Relaxed structures from a DFT study of B at the coincidence interface of Ru(0001) with Ti-terminated TiN(111)

They can include metastable forms and reference structures, such as a clean host or a free molecule. Learned potentials proposed many of the starting structures, and made any amorphous part.

A slab (BN39Ru96Ti52, net moment 8.2 μB), relaxed in r2SCAN with the first 42 atoms held:
188
Lattice="10.8172 0 0 -5.4086 9.368 0 0 0 33.02" pbc="T T F"
N 9.146 0.509 12.517
N 1.241 1.209 12.483
N 4.123 1.935 12.506
N 7.038 2.648 12.53
N -0.829 3.342 12.506
N 2.091 4.081 12.517
N 4.997 4.837 12.53
N -2.904 5.509 12.53
N 5.836 7.718 12.506
N -2.106 8.404 12.517
N 0.021 6.216 12.559
N 2.923 7.017 12.559
N 0.777 9.129 12.559
Ti 0.005 0.037 13.664
Ti 2.873 0.724 13.664
Ti 5.772 1.468 13.702
Ti 8.705 2.208 13.712
Ti 0.844 2.865 13.664
Ti 3.782 3.613 13.712
Ti 6.649 4.331 13.696
Ti -1.25 5.003 13.702
Ti 1.758 5.74 13.688
Ti 4.608 6.523 13.702
Ti -3.357 7.173 13.712
Ti -0.503 7.863 13.688
Ti 2.466 8.76 13.688
Ru 1.241 1.209 15.93
Ru 3.972 1.2 15.915
Ru 6.758 1.179 15.923
Ru 9.415 1.167 15.922
Ru 2.525 3.518 15.922
Ru 5.323 3.512 15.897
Ru -0.117 3.578 15.915
Ru 8.022 3.593 15.897
Ru 3.865 5.813 15.923
Ru 6.602 5.89 15.897
Ru -1.492 6.002 15.923
Ru 5.276 8.216 15.915
Ru -2.811 8.309 15.922
Ru 1.175 5.907 16.024
Ru 2.613 8.171 16.024
Ru -0.067 8.285 16.024
Ti 10.809 0.005 6.504
Ti 2.908 0.729 6.504
Ti 5.818 1.448 6.504
Ti 8.728 2.169 6.503
Ti 0.822 2.892 6.504
Ti 3.737 3.613 6.503
Ti 6.649 4.332 6.501
Ti -1.256 5.054 6.504
Ti 1.656 5.774 6.508
Ti 4.568 6.492 6.504
Ti -3.335 7.213 6.503
Ti -0.422 7.935 6.508
Ti 2.487 8.654 6.508
N 4.569 0.247 7.623
N 7.478 0.968 7.623
N -0.425 1.689 7.618
N 2.49 2.412 7.618
N 5.4 3.132 7.619
N 8.313 3.849 7.619
N 0.41 4.572 7.623
N 3.322 5.296 7.623
N 6.236 6.013 7.619
N -1.669 6.731 7.623
N 1.241 7.454 7.626
N 4.152 8.175 7.623
N -3.75 8.894 7.618
Ti 9.142 0.491 8.829
Ti 1.241 1.209 8.821
Ti 4.154 1.928 8.83
Ti 7.062 2.649 8.829
Ti -0.838 3.372 8.83
Ti 2.078 4.093 8.829
Ti 4.987 4.816 8.829
Ti -2.917 5.53 8.829
Ti -0.003 6.252 8.837
Ti 2.905 6.977 8.837
Ti 5.816 7.695 8.83
Ti -2.088 8.41 8.829
Ti 0.822 9.133 8.838
N 10.809 0.006 10.069
N 2.907 0.728 10.069
N 5.812 1.45 10.081
N 8.722 2.166 10.075
N 0.824 2.892 10.069
N 3.738 3.619 10.075
N 6.649 4.332 10.078
N -1.254 5.047 10.081
N 1.66 5.777 10.09
N 4.573 6.498 10.081
N -3.329 7.209 10.075
N -0.421 7.93 10.09
N 2.484 8.656 10.09
Ti 4.563 0.242 11.335
Ti 7.467 0.97 11.333
Ti -0.428 1.681 11.323
Ti 2.484 2.419 11.323
Ti 5.387 3.137 11.325
Ti 8.314 3.835 11.325
Ti 0.416 4.57 11.335
Ti 3.329 5.304 11.333
Ti 6.247 6.022 11.325
Ti -1.666 6.72 11.333
Ti 4.151 8.183 11.335
Ti -3.742 8.895 11.323
Ti 1.241 7.454 11.361
Ru -0.112 2.003 18.041
Ru 2.603 1.983 18.044
Ru 6.647 4.333 18.033
Ru -4.18 9.01 18.044
Ru 5.325 1.984 18.053
Ru 8.02 2.007 18.056
Ru 1.229 4.332 18.073
Ru 3.95 4.306 18.059
Ru -1.474 4.361 18.056
Ru 2.589 6.646 18.11
Ru -2.843 6.682 18.054
Ru -0.135 6.691 18.112
Ru 5.276 6.651 18.059
Ru -1.46 9.025 18.075
Ru 1.264 9.026 18.112
Ru 3.949 9.007 18.073
Ru 1.241 1.208 20.155
Ru 3.949 1.216 20.171
Ru 6.659 1.223 20.178
Ru 9.357 1.212 20.165
Ru 2.594 3.544 20.164
Ru 5.302 3.549 20.171
Ru -0.121 3.552 20.167
Ru 7.998 3.559 20.162
Ru -1.484 5.897 20.178
Ru 1.233 5.887 20.198
Ru 3.952 5.874 20.18
Ru 6.639 5.887 20.171
Ru -2.824 8.237 20.169
Ru -0.115 8.244 20.198
Ru 2.6 8.229 20.198
Ru 5.299 8.225 20.165
Ru -0.112 1.991 22.324
Ru 2.589 1.984 22.322
Ru 5.295 1.994 22.337
Ru 8.002 1.989 22.325
Ru -1.465 4.336 22.325
Ru 1.233 4.331 22.323
Ru 3.945 4.33 22.348
Ru 6.642 4.334 22.337
Ru -2.826 6.676 22.336
Ru -0.117 6.671 22.332
Ru 2.595 6.67 22.337
Ru 5.292 6.669 22.348
Ru -4.17 9.019 22.322
Ru -1.473 9.02 22.329
Ru 1.241 9.02 22.332
Ru 3.943 9.019 22.323
Ru 2.574 3.542 24.427
Ru 8.012 3.543 24.425
Ru 5.294 8.251 24.429
Ru 1.239 1.208 24.471
Ru 3.939 1.212 24.468
Ru 6.648 1.213 24.466
Ru 9.348 1.208 24.47
Ru -0.116 3.554 24.47
Ru 5.294 3.551 24.486
Ru -1.47 5.89 24.466
Ru 1.238 5.889 24.47
Ru 3.942 5.892 24.486
Ru 6.647 5.893 24.485
Ru -2.822 8.237 24.467
Ru -0.116 8.236 24.465
Ru 2.593 8.237 24.47
Ru -0.116 1.99 26.506
Ru 2.597 1.987 26.509
Ru 5.295 1.965 26.523
Ru 7.992 1.988 26.511
Ru -1.469 4.339 26.51
Ru 1.236 4.34 26.508
Ru -2.794 6.688 26.524
Ru -0.116 6.671 26.507
Ru 2.564 6.687 26.522
Ru -4.165 9.012 26.509
Ru -1.471 9.021 26.508
Ru 1.243 9.018 26.507
Ru 3.936 9.012 26.508
Ru 3.876 4.294 26.594
Ru 6.711 4.294 26.592
Ru 5.295 6.748 26.594
B 5.294 5.111 27.771

A slab (BN39Ru96Ti52, net moment 6.3 μB), relaxed in r2SCAN with the first 42 atoms held:
188
Lattice="10.8172 0 0 -5.4086 9.368 0 0 0 33.02" pbc="T T F"
N 9.146 0.509 12.517
N 1.241 1.209 12.483
N 4.123 1.935 12.506
N 7.038 2.648 12.53
N -0.829 3.342 12.506
N 2.091 4.081 12.517
N 4.997 4.837 12.53
N -2.904 5.509 12.53
N 5.836 7.718 12.506
N -2.106 8.404 12.517
N 0.021 6.216 12.559
N 2.923 7.017 12.559
N 0.777 9.129 12.559
Ti 0.005 0.037 13.664
Ti 2.873 0.724 13.664
Ti 5.772 1.468 13.702
Ti 8.705 2.208 13.712
Ti 0.844 2.865 13.664
Ti 3.782 3.613 13.712
Ti 6.649 4.331 13.696
Ti -1.25 5.003 13.702
Ti 1.758 5.74 13.688
Ti 4.608 6.523 13.702
Ti -3.357 7.173 13.712
Ti -0.503 7.863 13.688
Ti 2.466 8.76 13.688
Ru 1.241 1.209 15.93
Ru 3.972 1.2 15.915
Ru 6.758 1.179 15.923
Ru 9.415 1.167 15.922
Ru 2.525 3.518 15.922
Ru 5.323 3.512 15.897
Ru -0.117 3.578 15.915
Ru 8.022 3.593 15.897
Ru 3.865 5.813 15.923
Ru 6.602 5.89 15.897
Ru -1.492 6.002 15.923
Ru 5.276 8.216 15.915
Ru -2.811 8.309 15.922
Ru 1.175 5.907 16.024
Ru 2.613 8.171 16.024
Ru -0.067 8.285 16.024
B 7.482 0.963 5.122
Ti 10.797 0.007 6.501
Ti 2.905 0.731 6.495
Ti 5.857 1.436 6.494
Ti 8.699 2.141 6.494
Ti 0.821 2.894 6.5
Ti 3.735 3.611 6.5
Ti 6.653 4.318 6.498
Ti -1.253 5.054 6.495
Ti 1.658 5.774 6.504
Ti 4.566 6.489 6.495
Ti -3.335 7.213 6.487
Ti -0.413 7.944 6.504
Ti 2.479 8.691 6.499
N 4.565 0.234 7.616
N -0.416 1.679 7.612
N 2.49 2.412 7.613
N 5.403 3.145 7.614
N 8.304 3.859 7.613
N 0.409 4.572 7.618
N 3.322 5.296 7.618
N 6.236 6.011 7.604
N -1.667 6.732 7.609
N 1.228 7.45 7.621
N 4.166 8.177 7.616
N -3.752 8.895 7.603
N 7.478 0.967 7.726
Ti 9.149 0.49 8.844
Ti 1.244 1.206 8.816
Ti 4.161 1.925 8.816
Ti 7.059 2.656 8.844
Ti -0.844 3.367 8.816
Ti 2.078 4.093 8.825
Ti 4.987 4.819 8.823
Ti -2.919 5.532 8.82
Ti -0.007 6.25 8.832
Ti 2.903 6.984 8.823
Ti 5.819 7.695 8.821
Ti -2.089 8.407 8.819
Ti 0.818 9.126 8.852
N 10.813 0.004 10.07
N 2.908 0.728 10.066
N 5.81 1.45 10.087
N 8.723 2.168 10.081
N 0.824 2.891 10.066
N 3.739 3.619 10.072
N 6.649 4.336 10.08
N -1.254 5.046 10.079
N 1.659 5.777 10.087
N 4.572 6.499 10.079
N -3.329 7.208 10.075
N -0.426 7.927 10.091
N 2.484 8.654 10.096
Ti 4.561 0.244 11.334
Ti 7.467 0.97 11.336
Ti -0.426 1.682 11.322
Ti 2.485 2.418 11.319
Ti 5.384 3.138 11.324
Ti 8.318 3.836 11.324
Ti 0.416 4.569 11.331
Ti 3.329 5.305 11.329
Ti 6.247 6.021 11.321
Ti -1.666 6.721 11.329
Ti 4.15 8.18 11.334
Ti -3.743 8.895 11.319
Ti 1.242 7.452 11.361
Ru -0.113 2.003 18.044
Ru 2.601 1.983 18.045
Ru 6.647 4.333 18.03
Ru -4.182 9.011 18.045
Ru 5.324 1.984 18.056
Ru 8.02 2.009 18.055
Ru 1.228 4.332 18.074
Ru 3.948 4.306 18.056
Ru -1.475 4.361 18.056
Ru 2.587 6.647 18.111
Ru -2.844 6.683 18.056
Ru -0.136 6.691 18.111
Ru 5.274 6.653 18.056
Ru -1.461 9.026 18.073
Ru 1.263 9.027 18.11
Ru 3.948 9.008 18.073
Ru 1.238 1.21 20.157
Ru 3.947 1.217 20.169
Ru 6.659 1.223 20.175
Ru 9.357 1.214 20.168
Ru 2.591 3.544 20.168
Ru 5.3 3.548 20.166
Ru -0.123 3.552 20.169
Ru 7.999 3.558 20.166
Ru -1.484 5.897 20.176
Ru 1.23 5.888 20.196
Ru 3.948 5.876 20.175
Ru 6.64 5.89 20.166
Ru -2.825 8.239 20.168
Ru -0.115 8.245 20.196
Ru 2.599 8.232 20.196
Ru 5.299 8.228 20.169
Ru -0.114 1.992 22.329
Ru 2.587 1.989 22.329
Ru 5.293 1.991 22.332
Ru 8.001 1.993 22.333
Ru -1.469 4.335 22.332
Ru 1.235 4.33 22.33
Ru 3.939 4.33 22.333
Ru 6.644 4.334 22.321
Ru -2.824 6.679 22.333
Ru -0.119 6.675 22.333
Ru 2.589 6.674 22.333
Ru 5.291 6.675 22.333
Ru -4.174 9.02 22.329
Ru -1.472 9.02 22.33
Ru 1.237 9.02 22.333
Ru 3.944 9.019 22.33
Ru 1.235 1.211 24.47
Ru 3.939 1.212 24.47
Ru 6.644 1.212 24.467
Ru 9.349 1.21 24.469
Ru -0.117 3.552 24.469
Ru 2.587 3.552 24.469
Ru 5.293 3.554 24.467
Ru 7.995 3.553 24.467
Ru -1.471 5.894 24.467
Ru 1.235 5.894 24.472
Ru 3.941 5.894 24.467
Ru 6.644 5.894 24.467
Ru -2.821 8.238 24.469
Ru -0.118 8.238 24.472
Ru 2.589 8.237 24.472
Ru 5.293 8.237 24.47
Ru -0.118 1.992 26.514
Ru 2.589 1.993 26.514
Ru 5.294 1.995 26.515
Ru 7.997 1.993 26.515
Ru -1.471 4.333 26.515
Ru 1.235 4.334 26.513
Ru 3.942 4.334 26.515
Ru 6.645 4.334 26.514
Ru -2.821 6.675 26.515
Ru -0.117 6.678 26.513
Ru 2.587 6.674 26.513
Ru 5.295 6.674 26.515
Ru -4.171 9.016 26.514
Ru -1.467 9.019 26.513
Ru 1.239 9.018 26.513
Ru 3.941 9.017 26.513

A slab (BN39Ru95Ti52, net moment 8.2 μB), relaxed in r2SCAN with the first 42 atoms held:
187
Lattice="10.8172 0 0 -5.4086 9.368 0 0 0 33.02" pbc="T T F"
N 9.146 0.509 12.517
N 1.241 1.209 12.483
N 4.123 1.935 12.506
N 7.038 2.648 12.53
N -0.829 3.342 12.506
N 2.091 4.081 12.517
N 4.997 4.837 12.53
N -2.904 5.509 12.53
N 5.836 7.718 12.506
N -2.106 8.404 12.517
N 0.021 6.216 12.559
N 2.923 7.017 12.559
N 0.777 9.129 12.559
Ti 0.005 0.037 13.664
Ti 2.873 0.724 13.664
Ti 5.772 1.468 13.702
Ti 8.705 2.208 13.712
Ti 0.844 2.865 13.664
Ti 3.782 3.613 13.712
Ti 6.649 4.331 13.696
Ti -1.25 5.003 13.702
Ti 1.758 5.74 13.688
Ti 4.608 6.523 13.702
Ti -3.357 7.173 13.712
Ti -0.503 7.863 13.688
Ti 2.466 8.76 13.688
Ru 1.241 1.209 15.93
Ru 3.972 1.2 15.915
Ru 6.758 1.179 15.923
Ru 9.415 1.167 15.922
Ru 2.525 3.518 15.922
Ru 5.323 3.512 15.897
Ru -0.117 3.578 15.915
Ru 8.022 3.593 15.897
Ru 3.865 5.813 15.923
Ru 6.602 5.89 15.897
Ru -1.492 6.002 15.923
Ru 5.276 8.216 15.915
Ru -2.811 8.309 15.922
Ru 1.175 5.907 16.024
Ru 2.613 8.171 16.024
Ru -0.067 8.285 16.024
Ti 10.809 0.005 6.502
Ti 2.908 0.73 6.502
Ti 5.818 1.448 6.502
Ti 8.728 2.169 6.501
Ti 0.822 2.893 6.503
Ti 3.737 3.613 6.501
Ti 6.649 4.332 6.499
Ti -1.256 5.054 6.502
Ti 1.655 5.774 6.506
Ti 4.567 6.493 6.502
Ti -3.335 7.213 6.502
Ti -0.422 7.935 6.506
Ti 2.487 8.654 6.506
N 4.569 0.247 7.621
N 7.478 0.968 7.622
N -0.425 1.689 7.616
N 2.49 2.412 7.616
N 5.4 3.132 7.617
N 8.313 3.849 7.618
N 0.409 4.572 7.621
N 3.322 5.296 7.621
N 6.236 6.013 7.617
N -1.669 6.731 7.621
N 1.241 7.454 7.625
N 4.152 8.175 7.621
N -3.75 8.894 7.616
Ti 9.142 0.492 8.828
Ti 1.241 1.209 8.82
Ti 4.154 1.928 8.829
Ti 7.062 2.649 8.828
Ti -0.838 3.372 8.829
Ti 2.078 4.093 8.828
Ti 4.987 4.816 8.828
Ti -2.917 5.53 8.828
Ti -0.004 6.252 8.836
Ti 2.904 6.978 8.836
Ti 5.816 7.695 8.829
Ti -2.088 8.41 8.828
Ti 0.822 9.133 8.836
N 10.809 0.006 10.068
N 2.907 0.728 10.068
N 5.812 1.45 10.08
N 8.722 2.166 10.074
N 0.824 2.892 10.068
N 3.738 3.619 10.074
N 6.649 4.332 10.078
N -1.254 5.047 10.08
N 1.66 5.777 10.089
N 4.573 6.498 10.08
N -3.33 7.209 10.074
N -0.421 7.93 10.089
N 2.484 8.656 10.089
Ti 4.563 0.242 11.334
Ti 7.467 0.97 11.333
Ti -0.428 1.68 11.322
Ti 2.483 2.419 11.323
Ti 5.387 3.138 11.324
Ti 8.314 3.834 11.324
Ti 0.416 4.57 11.334
Ti 3.329 5.304 11.332
Ti 6.246 6.021 11.324
Ti -1.666 6.72 11.332
Ti 4.15 8.182 11.334
Ti -3.742 8.895 11.322
Ti 1.241 7.454 11.361
Ru -0.112 2.001 18.043
Ru 2.601 1.981 18.047
Ru 6.647 4.331 18.029
Ru -4.181 9.009 18.045
Ru 5.323 1.982 18.054
Ru 8.02 2.007 18.057
Ru 1.228 4.331 18.073
Ru 3.948 4.304 18.056
Ru -1.475 4.358 18.055
Ru 2.587 6.647 18.109
Ru -2.842 6.681 18.068
Ru -0.135 6.69 18.109
Ru 5.274 6.652 18.055
Ru -1.461 9.024 18.074
Ru 1.263 9.025 18.113
Ru 3.95 9.006 18.075
Ru 1.238 1.206 20.159
Ru 3.948 1.214 20.172
Ru 6.659 1.221 20.177
Ru 9.357 1.212 20.168
Ru -0.119 3.547 20.167
Ru 2.592 3.544 20.17
Ru 5.299 3.543 20.163
Ru 7.999 3.556 20.173
Ru -1.482 5.895 20.174
Ru 1.234 5.886 20.194
Ru 3.946 5.874 20.173
Ru 6.64 5.888 20.165
Ru -2.824 8.236 20.168
Ru -0.117 8.246 20.203
Ru 2.601 8.23 20.196
Ru 5.301 8.23 20.176
Ru -0.113 1.989 22.326
Ru 2.588 1.987 22.335
Ru 5.293 1.988 22.33
Ru 8.002 1.996 22.335
Ru -1.464 4.325 22.319
Ru 1.233 4.332 22.335
Ru 3.944 4.33 22.337
Ru 6.642 4.325 22.307
Ru -2.823 6.678 22.335
Ru -0.111 6.681 22.315
Ru 2.591 6.667 22.328
Ru 5.284 6.681 22.314
Ru -4.167 9.012 22.338
Ru -1.477 9.014 22.338
Ru 1.235 9.018 22.336
Ru 3.95 9.018 22.333
Ru -1.473 5.893 24.436
Ru 6.649 5.892 24.435
Ru 1.239 1.214 24.474
Ru 3.938 1.216 24.472
Ru 6.649 1.207 24.468
Ru 9.348 1.206 24.469
Ru -0.118 3.541 24.476
Ru 5.297 3.544 24.474
Ru 7.996 3.549 24.463
Ru 2.587 3.561 24.461
Ru 1.233 5.899 24.481
Ru 3.946 5.898 24.477
Ru -2.818 8.192 24.495
Ru -0.118 8.241 24.47
Ru 2.591 8.234 24.47
Ru 5.296 8.241 24.469
B -2.822 6.093 26.128
Ru -0.104 1.957 26.511
Ru 2.591 2.019 26.512
Ru 5.285 1.96 26.51
Ru 7.996 1.987 26.519
Ru 1.225 4.331 26.514
Ru 3.952 4.329 26.516
Ru -1.461 4.356 26.513
Ru 6.636 4.358 26.512
Ru -0.111 6.672 26.506
Ru 2.589 6.668 26.507
Ru 5.293 6.669 26.508
Ru 1.261 9.027 26.52
Ru 3.921 9.027 26.518
Ru -4.167 9.055 26.511
Ru -1.466 9.062 26.511
